Relaxed structures from a DFT study of Cl on Se's site in free-standing monolayer SnSe (puckered)

They can include metastable forms and reference structures, such as a clean host or a free molecule. Learned potentials proposed many of the starting structures, and made any amorphous part.

A slab (ClSe49Sn50, charge -1), relaxed in HSE06:
100
Lattice="20.9809 0 0 0 22.5508 0 0 0 19" pbc="T T F"
Sn 16.724 0.022 6.783
Sn 20.954 18.023 6.79
Se 2.039 20.764 6.807
Se 18.843 20.759 6.822
Sn 12.566 0.01 6.926
Sn 4.125 0.138 6.905
Sn 0.173 4.382 6.87
Sn 4.101 4.381 6.917
Sn 0.022 8.99 6.946
Sn 0.006 13.528 6.933
Sn 16.773 13.511 6.936
Sn 12.574 18.016 6.933
Sn 16.774 18.074 6.917
Sn 8.388 22.527 6.933
Se 18.924 2.576 6.994
Sn 8.348 4.519 6.958
Sn 16.8 4.542 6.95
Sn 12.558 4.568 6.954
Sn 4.198 9.002 6.97
Sn 12.597 9.03 7.003
Sn 16.822 9.04 6.97
Sn 8.369 9.052 7.004
Sn 4.2 13.557 6.969
Sn 8.374 13.602 7.021
Sn 12.568 13.621 7.003
Sn 4.13 18.194 6.972
Sn 8.341 18.155 7.011
Sn 20.852 0.174 7.082
Se 2.131 2.521 7.101
Se 6.304 2.597 7.104
Se 10.484 2.677 7.113
Se 14.687 2.703 7.062
Se 2.116 7.123 7.13
Se 18.894 7.161 7.132
Se 2.114 11.682 7.138
Se 14.679 11.673 7.145
Se 18.9 11.652 7.124
Se 2.097 16.215 7.083
Se 10.501 16.155 7.124
Se 14.718 16.169 7.113
Se 18.874 16.179 7.071
Se 6.326 20.652 7.076
Se 10.519 20.664 7.133
Se 14.667 20.686 7.089
Se 14.712 7.141 7.152
Se 6.31 7.177 7.168
Se 10.494 7.166 7.163
Se 6.302 11.687 7.177
Se 10.459 11.736 7.182
Se 6.2 16.312 7.201
Se 20.937 18.494 9.445
Sn 1.86 20.392 9.383
Se 16.81 0.399 9.472
Se 0.016 4.806 9.538
Sn 18.89 20.517 9.52
Se 4.28 0.245 9.573
Se 8.419 0.371 9.595
Se 12.612 0.438 9.573
Sn 19.072 1.933 9.554
Se 4.204 4.833 9.591
Se 16.845 4.835 9.611
Se 8.381 4.882 9.619
Se 12.61 4.892 9.628
Se 0.017 9.399 9.606
Se 4.193 9.41 9.632
Se 16.788 9.419 9.626
Se 16.815 13.924 9.596
Se 20.977 13.944 9.587
Se 4.168 13.971 9.625
Se 12.631 18.403 9.598
Se 16.831 18.487 9.568
Sn 14.693 2.316 9.72
Se 8.406 9.44 9.665
Se 12.586 9.433 9.654
Se 8.33 14.022 9.68
Se 12.61 13.965 9.651
Sn 18.862 15.806 9.74
Se 8.454 18.393 9.652
Se 3.946 18.714 9.652
Sn 6.234 2.198 9.768
Sn 10.486 2.277 9.772
Sn 2.093 6.641 9.794
Sn 6.217 6.707 9.826
Sn 14.763 6.728 9.811
Sn 18.991 6.685 9.787
Sn 10.464 6.754 9.817
Sn 2.096 11.271 9.802
Sn 6.278 11.282 9.834
Sn 10.497 11.312 9.838
Sn 14.69 11.317 9.805
Sn 18.896 11.263 9.791
Sn 2.057 15.836 9.752
Sn 14.695 15.819 9.785
Sn 6.257 15.865 9.84
Sn 10.439 15.934 9.799
Sn 10.474 20.259 9.803
Sn 14.7 20.29 9.755
Sn 6.106 20.622 9.764
Sn 0.856 0.552 10.387
Cl 20.514 22.037 12.217

A slab (ClSe49Sn50, charge -1), relaxed in HSE06:
100
Lattice="20.9809 0 0 0 22.5508 0 0 0 19" pbc="T T F"
Sn -0.002 0 8.022
Sn 20.978 9.063 8.04
Sn -0.002 13.557 8.037
Sn 4.24 0.075 8.116
Sn 8.425 0.077 8.134
Sn 12.56 0.078 8.136
Sn 16.741 0.078 8.12
Sn -0.001 4.551 8.073
Sn 4.263 4.575 8.094
Sn 8.416 4.59 8.144
Sn 12.569 4.592 8.146
Sn 16.718 4.577 8.099
Sn 4.229 9.073 8.074
Sn 8.454 9.098 8.128
Sn 12.529 9.1 8.131
Sn 16.752 9.074 8.079
Sn 4.263 13.569 8.064
Sn 8.42 13.611 8.126
Sn 12.567 13.612 8.128
Sn 16.715 13.57 8.068
Sn 4.245 18.075 8.072
Sn 8.433 18.13 8.134
Sn 12.553 18.133 8.137
Sn 16.735 18.077 8.076
Sn 20.978 18.052 8.061
Se 2.112 2.68 8.241
Se 18.871 2.679 8.243
Se 2.103 7.19 8.217
Se 18.877 7.186 8.22
Se 2.12 11.699 8.203
Se 18.86 11.699 8.207
Se 2.117 16.195 8.208
Se 18.862 16.192 8.211
Se 6.315 2.653 8.288
Se 10.492 2.652 8.321
Se 14.665 2.652 8.292
Se 10.49 7.115 8.291
Se 6.302 7.156 8.262
Se 14.68 7.153 8.265
Se 10.493 11.639 8.296
Se 14.652 11.648 8.256
Se 6.33 11.654 8.252
Se 6.321 16.19 8.269
Se 10.493 16.173 8.299
Se 14.661 16.189 8.274
Se 2.097 20.733 8.253
Se 6.308 20.709 8.28
Se 10.492 20.681 8.304
Se 14.675 20.707 8.284
Se 18.883 20.733 8.255
Cl 0 0.335 10.573
Se 0.003 4.922 10.734
Se 0.002 9.414 10.709
Se 4.171 9.429 10.735
Se 16.813 9.429 10.739
Se 0.002 13.922 10.701
Se 4.192 13.907 10.73
Se 16.789 13.908 10.734
Se 0.001 18.392 10.728
Se 4.171 18.441 10.738
Se 16.812 18.443 10.741
Se 4.191 0.431 10.778
Se 8.389 0.406 10.798
Se 12.59 0.407 10.8
Se 16.79 0.437 10.781
Se 4.12 4.866 10.776
Se 8.374 4.948 10.806
Se 16.864 4.865 10.781
Se 12.604 4.951 10.808
Se 8.364 9.401 10.797
Se 12.616 9.4 10.801
Se 8.384 13.94 10.788
Se 12.597 13.941 10.79
Se 8.378 18.46 10.797
Se 12.603 18.463 10.799
Sn 2.278 2.559 10.897
Sn 18.708 2.558 10.899
Sn 14.692 6.849 10.913
Sn 2.042 6.903 10.881
Sn 6.288 6.853 10.911
Sn 18.946 6.899 10.885
Sn 6.24 11.328 10.914
Sn 14.741 11.323 10.918
Sn 2.078 11.378 10.865
Sn 18.907 11.375 10.868
Sn 6.264 15.816 10.929
Sn 14.717 15.813 10.934
Sn 18.899 15.85 10.871
Sn 2.086 15.852 10.868
Sn 2.103 20.327 10.912
Sn 18.882 20.325 10.914
Sn 6.267 20.354 10.937
Sn 14.714 20.351 10.94
Sn 6.282 2.304 10.955
Sn 10.488 2.272 10.978
Sn 14.696 2.302 10.958
Sn 10.486 6.809 10.963
Sn 10.489 11.269 10.952
Sn 10.489 15.81 10.96
Sn 10.488 20.327 10.971

A slab (ClSe49Sn50, charge -2, net moment 1 μB), relaxed in HSE06:
100
Lattice="20.9809 0 0 0 22.5508 0 0 0 19" pbc="T T F"
Sn 16.74 0.004 7.23
Se 18.803 20.576 7.201
Sn 12.568 18.034 7.327
Sn 12.555 0.036 7.376
Se 18.889 2.674 7.434
Sn 12.585 4.534 7.399
Sn 16.837 4.564 7.403
Sn 8.337 9.018 7.433
Sn 12.597 9.042 7.391
Sn 16.845 9.024 7.41
Sn 8.355 13.531 7.39
Sn 0.01 13.597 7.447
Sn 12.598 13.556 7.352
Sn 16.824 13.575 7.37
Sn 0.06 18.123 7.425
Sn 8.354 18.083 7.426
Sn 16.787 18.067 7.361
Sn 8.301 0.042 7.503
Se 14.698 2.661 7.49
Sn 8.312 4.557 7.519
Sn 0.017 9.043 7.507
Sn 4.148 9.041 7.523
Se 10.459 11.663 7.511
Se 14.715 11.69 7.506
Sn 4.168 13.575 7.469
Se 14.647 16.147 7.468
Se 10.449 16.183 7.513
Se 18.926 16.214 7.53
Sn 4.152 18.143 7.523
Se 14.642 20.681 7.463
Sn 20.729 0.049 7.566
Se 10.458 2.688 7.601
Sn 0.07 4.44 7.633
Se 10.483 7.164 7.578
Se 14.704 7.177 7.569
Se 2.093 11.671 7.636
Se 6.265 11.655 7.61
Se 18.907 11.677 7.581
Se 2.121 16.174 7.627
Se 6.247 16.227 7.592
Se 10.441 20.73 7.56
Sn 4.041 0.095 7.721
Sn 3.965 4.367 7.732
Se 6.24 7.125 7.661
Se 18.929 7.118 7.657
Se 6.228 20.727 7.732
Se 6.235 2.665 7.801
Se 2.088 7.151 7.756
Se 1.989 20.786 7.959
Se 1.95 2.424 8.355
Se 16.782 0.312 9.898
Sn 19.282 1.583 9.922
Sn 18.987 20.637 9.859
Se 12.604 0.405 10.03
Se 12.595 9.454 10.034
Se 8.402 13.914 10.04
Se 12.586 13.912 9.999
Se 16.775 13.973 10.018
Se 12.582 18.396 9.986
Se 16.746 18.404 10.005
Sn 14.731 2.297 10.141
Se 12.624 4.878 10.063
Se 16.77 4.876 10.065
Se 8.418 9.418 10.082
Se 16.766 9.453 10.054
Se 4.199 13.95 10.129
Se 20.962 13.966 10.101
Sn 14.708 15.92 10.144
Se 8.448 18.405 10.086
Se 20.924 18.467 10.075
Sn 14.703 20.289 10.134
Se 8.451 0.372 10.168
Se 8.433 4.954 10.165
Sn 10.544 6.833 10.241
Sn 14.723 6.774 10.232
Se 4.205 9.457 10.173
Se 20.951 9.467 10.158
Sn 18.837 11.341 10.247
Sn 10.514 11.371 10.18
Sn 14.676 11.36 10.173
Sn 6.314 15.83 10.249
Sn 10.518 15.812 10.178
Sn 18.856 15.886 10.197
Se 4.256 18.374 10.194
Sn 10.529 20.333 10.211
Sn 10.546 2.314 10.256
Se 20.929 4.935 10.264
Se 4.215 5.005 10.309
Sn 18.846 6.76 10.328
Sn 6.329 6.863 10.327
Sn 2.091 11.323 10.298
Sn 6.341 11.321 10.273
Sn 2.089 15.827 10.284
Se 4.35 0.363 10.397
Sn 6.421 2.277 10.449
Sn 2.033 6.807 10.425
Sn 6.359 20.286 10.368
Sn 2.11 20.195 10.555
Sn 2.42 2.264 11.042
Cl 0.809 0.436 11.799

A slab (ClSe49Sn50, charge -2, net moment 1 μB), relaxed in HSE06:
100
Lattice="20.9809 0 0 0 22.5508 0 0 0 19" pbc="T T F"
Sn 4.231 0.016 7.226
Sn 8.433 0.011 7.241
Sn 0.069 4.463 7.197
Sn 4.188 9.025 7.248
Sn 8.357 9.04 7.226
Sn 12.569 9.083 7.247
Sn 16.786 9.108 7.236
Sn 8.345 13.597 7.226
Sn 12.539 13.57 7.196
Sn 12.586 18.047 7.231
Sn 8.387 18.092 7.232
Se 2.143 20.648 7.181
Sn 12.669 0.026 7.307
Se 18.867 2.704 7.32
Sn 4.086 4.419 7.319
Sn 8.376 4.525 7.27
Sn 12.631 4.532 7.261
Sn 16.794 4.572 7.258
Sn 0.004 9.064 7.255
Se 10.425 11.676 7.35
Sn 0.01 13.625 7.286
Sn 4.173 13.624 7.253
Sn 16.787 13.597 7.269
Sn 16.755 18.042 7.298
Sn 4.148 18.164 7.296
Sn 0.059 0.064 7.407
Se 6.286 2.64 7.425
Se 10.523 2.68 7.434
Se 6.266 7.148 7.43
Se 2.092 7.179 7.437
Se 10.476 7.189 7.408
Se 14.69 7.227 7.421
Se 18.873 7.231 7.413
Se 2.097 11.73 7.43
Se 6.244 11.73 7.398
Se 14.693 11.712 7.389
Se 18.906 11.729 7.428
Se 14.664 16.142 7.355
Se 6.285 16.23 7.39
Se 10.511 16.172 7.362
Sn 20.909 18.213 7.392
Se 6.364 20.671 7.365
Se 10.546 20.711 7.421
Sn 16.942 22.51 7.409
Se 14.726 2.672 7.481
Se 18.883 16.21 7.481
Se 2.039 16.306 7.486
Se 14.744 20.693 7.507
Se 2.035 2.572 7.578
Se 18.989 20.777 8.062
Se 12.524 13.881 9.834
Se 4.318 0.225 9.882
Se 8.453 0.403 9.898
Sn 19.141 2.212 9.943
Se 8.388 4.918 9.918
Se 16.812 4.936 9.919
Se 20.938 4.947 9.857
Se 12.594 4.974 9.908
Se 4.19 9.444 9.902
Se 0.008 9.468 9.913
Se 8.362 9.461 9.868
Se 12.563 9.478 9.895
Se 16.775 9.491 9.892
Se 0.016 13.977 9.946
Se 4.19 14.005 9.904
Se 8.352 13.97 9.88
Se 16.79 13.957 9.931
Se 16.598 18.199 9.937
Se 8.436 18.411 9.873
Se 12.577 18.408 9.898
Se 4.167 18.537 9.944
Sn 1.983 20.604 9.858
Se 12.634 0.43 9.953
Se 16.853 0.49 10.025
Sn 1.153 1.291 9.999
Se 4.182 4.895 9.951
Sn 10.472 11.38 10.021
Sn 10.462 15.812 10.032
Sn 6.264 15.926 10.048
Sn 6.257 2.181 10.077
Sn 10.53 2.284 10.094
Sn 2.088 6.745 10.097
Sn 6.241 6.759 10.096
Sn 10.467 6.813 10.069
Sn 14.725 6.819 10.079
Sn 18.915 6.815 10.073
Sn 2.106 11.33 10.083
Sn 6.284 11.325 10.058
Sn 18.885 11.338 10.084
Sn 14.655 11.364 10.051
Sn 18.88 15.841 10.132
Sn 2.101 15.894 10.135
Sn 14.693 15.863 10.05
Se 0.038 18.507 10.069
Sn 14.698 20.217 10.145
Sn 10.468 20.283 10.076
Sn 6.203 20.44 10.061
Sn 14.761 2.312 10.152
Sn 18.87 20.216 10.722
Cl 20.435 22.016 11.819

A slab (ClSe49Sn50, charge +1), relaxed in rev-vdW-DF2:
100
Lattice="21.3365 0 0 0 21.9672 0 0 0 19" pbc="T T F"
Sn 0 0.073 8.015
Sn 4.28 0.122 8.125
Sn 8.539 0.082 8.107
Sn 12.798 0.082 8.107
Sn 17.057 0.121 8.125
Sn 0.001 4.508 8.108
Sn 4.288 4.496 8.089
Sn 8.548 4.492 8.097
Sn 12.79 4.491 8.097
Sn 17.049 4.497 8.09
Sn 0.001 8.896 8.099
Sn 4.257 8.891 8.106
Sn 8.531 8.885 8.114
Sn 12.807 8.885 8.113
Sn 17.08 8.891 8.106
Sn 0.001 13.271 8.113
Sn 4.266 13.279 8.124
Sn 8.533 13.272 8.13
Sn 12.804 13.272 8.13
Sn 17.071 13.279 8.123
Sn 0 17.664 8.132
Sn 4.277 17.652 8.116
Sn 8.539 17.674 8.131
Sn 12.798 17.673 8.13
Sn 17.06 17.651 8.115
Se 2.118 2.552 8.245
Se 6.415 2.562 8.233
Se 10.668 2.552 8.244
Se 14.923 2.561 8.232
Se 19.218 2.553 8.244
Se 6.381 6.926 8.235
Se 14.956 6.926 8.234
Se 2.14 6.954 8.23
Se 10.669 6.968 8.227
Se 19.197 6.954 8.229
Se 2.133 11.337 8.243
Se 19.204 11.337 8.243
Se 6.412 11.351 8.246
Se 14.925 11.351 8.246
Se 10.669 20.107 8.249
Se 10.668 11.305 8.257
Se 2.138 15.735 8.253
Se 6.398 15.725 8.268
Se 10.669 15.746 8.265
Se 14.939 15.724 8.268
Se 19.2 15.735 8.253
Se 6.391 20.137 8.256
Se 14.946 20.137 8.256
Se 2.118 20.161 8.27
Se 19.219 20.159 8.269
Cl -0.001 0.37 10.63
Se 8.546 0.344 10.825
Se 12.791 0.344 10.825
Se 4.284 0.411 10.84
Se 17.053 0.41 10.839
Se 4.227 4.705 10.824
Se 17.11 4.705 10.825
Se 0 4.789 10.82
Se 8.541 4.77 10.816
Se 12.796 4.769 10.816
Se 0 9.129 10.821
Se 4.269 9.149 10.823
Se 8.509 9.116 10.841
Se 12.828 9.117 10.841
Se 17.067 9.148 10.823
Se 0 13.531 10.831
Se 4.268 13.523 10.844
Se 17.069 13.524 10.843
Se 0 17.926 10.849
Se 4.252 17.944 10.835
Se 8.522 17.93 10.849
Se 12.815 17.93 10.848
Se 17.084 17.943 10.834
Sn 2.319 2.487 10.949
Sn 19.018 2.486 10.948
Sn 2.109 6.729 10.945
Sn 6.461 6.72 10.937
Sn 10.669 6.701 10.946
Sn 14.877 6.72 10.936
Sn 19.228 6.73 10.945
Se 8.547 13.526 10.85
Se 12.789 13.525 10.85
Sn 6.445 2.302 10.954
Sn 10.669 2.282 10.956
Sn 14.892 2.302 10.953
Sn 2.14 11.082 10.958
Sn 6.379 11.087 10.962
Sn 10.669 11.055 10.961
Sn 14.958 11.088 10.961
Sn 19.197 11.081 10.958
Sn 6.415 15.445 10.98
Sn 14.922 15.445 10.98
Sn 2.126 15.462 10.968
Sn 10.668 15.476 10.978
Sn 19.211 15.462 10.968
Sn 2.171 19.831 10.985
Sn 19.165 19.83 10.984
Sn 6.42 19.88 10.968
Sn 10.668 19.856 10.969
Sn 14.917 19.879 10.968

A slab (ClSe49Sn50, net moment 1 μB), relaxed in rev-vdW-DF2:
100
Lattice="21.3365 0 0 0 21.9672 0 0 0 19" pbc="T T F"
Sn -0.001 0.072 8.022
Sn 8.549 0.112 8.146
Sn 12.789 0.114 8.147
Sn -0.001 4.493 8.147
Sn 4.304 4.509 8.13
Sn 8.547 4.511 8.144
Sn 12.788 4.514 8.146
Sn 17.033 4.51 8.134
Sn -0.001 8.89 8.122
Sn 4.268 8.891 8.134
Sn 8.556 8.906 8.143
Sn 12.779 8.906 8.147
Sn 17.067 8.891 8.137
Sn 0 13.265 8.128
Sn 4.291 13.28 8.136
Sn 17.044 13.28 8.138
Sn -0.001 17.657 8.145
Sn 4.291 17.661 8.133
Sn 17.045 17.663 8.134
Sn 4.294 0.124 8.158
Sn 17.043 0.128 8.161
Se 6.411 2.539 8.249
Se 2.135 6.94 8.233
Se 6.394 6.919 8.243
Se 10.667 6.921 8.242
Se 14.942 6.918 8.245
Se 19.201 6.939 8.234
Se 2.143 11.333 8.235
Se 6.418 11.321 8.24
Se 14.919 11.319 8.241
Se 19.193 11.332 8.235
Sn 8.535 13.295 8.151
Sn 12.802 13.295 8.151
Se 2.143 15.725 8.236
Se 19.192 15.724 8.237
Sn 8.556 17.696 8.157
Sn 12.782 17.697 8.158
Se 2.13 2.541 8.257
Se 10.669 2.536 8.262
Se 14.925 2.54 8.25
Se 19.207 2.541 8.26
Se 10.669 11.301 8.259
Se 6.407 15.72 8.262
Se 10.67 15.718 8.261
Se 14.931 15.721 8.263
Se 6.404 20.12 8.256
Se 10.669 20.1 8.262
Se 14.934 20.121 8.258
Se 2.115 20.15 8.261
Se 19.22 20.152 8.263
Cl 0.002 0.346 10.647
Se 0.001 9.122 10.84
Se 4.258 9.134 10.846
Se 17.079 9.134 10.849
Se 0 13.52 10.841
Se 4.24 17.935 10.849
Se 8.535 0.343 10.862
Se 12.8 0.343 10.863
Se 4.274 0.368 10.872
Se 17.063 0.371 10.875
Se 4.218 4.703 10.859
Se 17.12 4.702 10.863
Se 0.002 4.753 10.857
Se 8.529 4.757 10.859
Se 12.805 4.758 10.862
Sn 2.096 6.748 10.948
Sn 6.435 6.729 10.943
Sn 14.902 6.727 10.946
Sn 19.244 6.747 10.949
Se 8.511 9.113 10.865
Se 12.824 9.112 10.868
Sn 2.132 11.11 10.948
Sn 19.207 11.109 10.948
Se 4.267 13.509 10.853
Se 8.535 13.523 10.867
Se 12.804 13.524 10.867
Se 17.069 13.508 10.855
Sn 2.123 15.485 10.949
Sn 19.215 15.484 10.95
Se 0 17.893 10.861
Se 8.526 17.92 10.873
Se 12.811 17.921 10.873
Se 17.098 17.937 10.85
Sn 6.417 2.304 10.966
Sn 10.667 2.284 10.97
Sn 14.919 2.303 10.968
Sn 2.298 2.481 10.958
Sn 19.041 2.483 10.963
Sn 10.667 6.692 10.96
Sn 6.365 11.092 10.954
Sn 10.666 11.057 10.96
Sn 14.971 11.089 10.955
Sn 6.399 15.458 10.971
Sn 10.669 15.471 10.972
Sn 14.938 15.456 10.973
Sn 2.163 19.849 10.973
Sn 19.176 19.85 10.975
Sn 6.409 19.885 10.964
Sn 10.669 19.856 10.978
Sn 14.929 19.885 10.966

A slab (ClSe49Sn50, charge -1), relaxed in rev-vdW-DF2:
100
Lattice="21.3365 0 0 0 21.9672 0 0 0 19" pbc="T T F"
Se 19.113 20.028 7.317
Sn 16.984 0.054 7.39
Se 19.173 2.572 7.446
Sn 17.073 4.488 7.549
Sn 17.069 17.637 7.549
Sn 12.762 0.089 7.575
Se 14.923 2.538 7.602
Sn 12.771 4.482 7.602
Sn 17.089 8.848 7.622
Sn 12.799 8.872 7.61
Sn 8.517 13.227 7.627
Sn 12.816 13.267 7.6
Sn 17.086 13.263 7.601
Sn 12.769 17.615 7.573
Sn 0.045 17.687 7.624
Se 14.894 20.098 7.614
Sn 8.478 0.082 7.69
Sn 21.105 0.088 7.667
Se 10.641 2.55 7.73
Sn 0.027 4.393 7.693
Sn 8.484 4.487 7.685
Se 10.669 6.922 7.729
Se 14.934 6.942 7.711
Sn 0.007 8.842 7.684
Sn 4.244 8.836 7.708
Sn 8.515 8.86 7.659
Se 10.628 11.294 7.693
Se 14.962 11.329 7.689
Se 19.222 11.323 7.725
Sn 0.009 13.273 7.654
Sn 4.252 13.262 7.686
Se 10.633 15.711 7.7
Se 14.891 15.669 7.652
Se 19.241 15.747 7.698
Sn 4.248 17.705 7.726
Sn 8.503 17.672 7.652
Se 10.632 20.121 7.713
Sn 4.131 0.103 7.821
Sn 4.159 4.374 7.83
Se 2.128 6.909 7.837
Se 6.353 6.884 7.788
Se 19.23 6.9 7.755
Se 2.13 11.323 7.772
Se 6.382 11.301 7.76
Se 2.152 15.717 7.771
Se 6.358 15.752 7.755
Se 6.356 20.129 7.848
Se 6.374 2.543 7.875
Se 2.017 20.217 8.11
Se 2.02 2.391 8.26
Sn 19.564 1.701 10.039
Sn 19.379 20.236 10.006
Se 17.089 0.296 10.112
Se 17.038 17.872 10.242
Se 12.816 0.349 10.279
Sn 14.985 2.295 10.307
Se 12.839 4.706 10.315
Se 17.074 4.672 10.262
Se 17.063 9.136 10.323
Se 12.82 9.154 10.308
Se 8.539 13.511 10.327
Se 12.794 13.491 10.293
Se 17.086 13.551 10.302
Se 12.811 17.907 10.282
Se 21.3 17.956 10.327
Sn 14.978 19.813 10.334
Se 8.564 0.336 10.402
Sn 10.713 2.284 10.441
Se 21.283 4.685 10.396
Se 8.572 4.766 10.389
Sn 15.013 6.624 10.424
Sn 10.707 6.685 10.441
Se 4.257 9.136 10.412
Se 8.548 9.119 10.36
Se 21.317 9.132 10.391
Sn 10.716 11.107 10.415
Sn 14.942 11.09 10.407
Sn 19.189 11.071 10.438
Se 4.254 13.526 10.395
Se 21.321 13.538 10.36
Sn 10.691 15.418 10.413
Sn 19.201 15.529 10.417
Sn 15.029 15.564 10.378
Se 4.328 17.859 10.439
Se 8.575 17.895 10.363
Sn 10.705 19.852 10.422
Se 4.356 0.331 10.538
Se 4.298 4.789 10.501
Sn 2.055 6.627 10.547
Sn 19.194 6.595 10.47
Sn 6.434 6.717 10.505
Sn 2.118 11.07 10.484
Sn 6.406 11.051 10.474
Sn 2.1 15.483 10.48
Sn 6.396 15.455 10.467
Sn 6.449 19.817 10.545
Sn 6.462 2.275 10.581
Sn 2.158 19.76 10.776
Sn 2.342 2.291 10.994
Cl 0.684 0.328 11.683

A slab (ClSe49Sn50, charge -2, net moment 1 μB), relaxed in rev-vdW-DF2:
100
Lattice="21.3365 0 0 0 21.9672 0 0 0 19" pbc="T T F"
Se 19.181 20.089 6.821
Sn 17.064 0.061 6.919
Sn 21.32 17.645 6.929
Se 2.129 20.079 6.943
Sn 12.792 0.083 7.029
Se 19.211 2.501 7.026
Sn 0.121 4.305 7.046
Sn 17.09 4.477 7.036
Sn 17.09 8.861 7.035
Sn 17.055 13.238 7.025
Sn 0.005 13.254 7.031
Sn 4.26 13.256 7.05
Sn 12.79 13.295 7.036
Sn 12.792 17.625 7.018
Sn 4.259 17.686 7.04
Sn 8.503 17.696 7.035
Sn 17.094 17.69 7.026
Sn 4.176 0.143 7.068
Sn 8.495 0.055 7.059
Se 10.658 2.545 7.135
Se 14.937 2.552 7.081
Sn 8.471 4.458 7.1
Sn 12.779 4.483 7.055
Se 14.946 6.915 7.121
Se 19.204 6.92 7.146
Sn 0.002 8.811 7.07
Sn 4.256 8.81 7.095
Sn 8.487 8.844 7.085
Sn 12.782 8.868 7.077
Se 2.143 11.313 7.128
Se 6.394 11.308 7.139
Se 10.673 11.313 7.125
Se 14.938 11.311 7.108
Se 19.22 11.307 7.105
Sn 8.524 13.263 7.067
Se 2.138 15.713 7.074
Se 6.401 15.718 7.092
Se 10.683 15.688 7.085
Se 14.964 15.716 7.078
Se 19.208 15.704 7.059
Se 6.421 20.073 7.107
Se 10.684 20.104 7.099
Se 14.931 20.104 7.074
Sn 21.29 0.021 7.183
Se 6.382 2.488 7.17
Sn 4.088 4.277 7.151
Se 2.14 6.881 7.173
Se 6.389 6.898 7.199
Se 10.658 6.911 7.151
Se 2.084 2.374 7.4
Se 17.087 0.312 9.646
Se 21.322 17.926 9.634
Sn 1.991 19.93 9.638
Sn 19.466 20.161 9.601
Se 12.811 0.341 9.729
Sn 19.241 2.182 9.707
Se 17.059 9.143 9.735
Se -0.002 13.531 9.73
Se 12.828 13.532 9.725
Se 17.096 13.53 9.727
Se 4.248 17.906 9.747
Se 8.583 17.862 9.727
Se 12.83 17.891 9.725
Se 17.103 17.915 9.723
Se 4.318 0.172 9.767
Se 8.557 0.305 9.77
Sn 10.656 2.263 9.843
Sn 14.949 2.262 9.785
Se 4.26 4.674 9.844
Se 8.529 4.706 9.801
Se 12.82 4.728 9.767
Se 17.111 4.674 9.752
Se 21.297 4.684 9.751
Sn 14.98 6.647 9.826
Se 0.004 9.125 9.773
Se 4.261 9.123 9.795
Se 8.549 9.147 9.781
Se 12.813 9.125 9.772
Sn 2.123 11.063 9.841
Sn 10.671 11.105 9.841
Sn 14.92 11.089 9.822
Sn 19.194 11.06 9.82
Se 8.525 13.532 9.76
Se 4.257 13.552 9.751
Sn 2.114 15.499 9.793
Sn 6.359 15.547 9.807
Sn 10.645 15.489 9.806
Sn 14.986 15.534 9.797
Sn 19.186 15.503 9.776
Sn 10.646 19.813 9.81
Sn 14.996 19.811 9.79
Sn 6.271 19.962 9.839
Sn 6.298 2.164 9.878
Sn 2.105 6.549 9.888
Sn 6.312 6.595 9.914
Sn 19.265 6.613 9.86
Sn 10.636 6.652 9.859
Sn 6.399 11.061 9.851
Sn 0.656 0.795 10.253
Cl 20.752 21.45 12.179
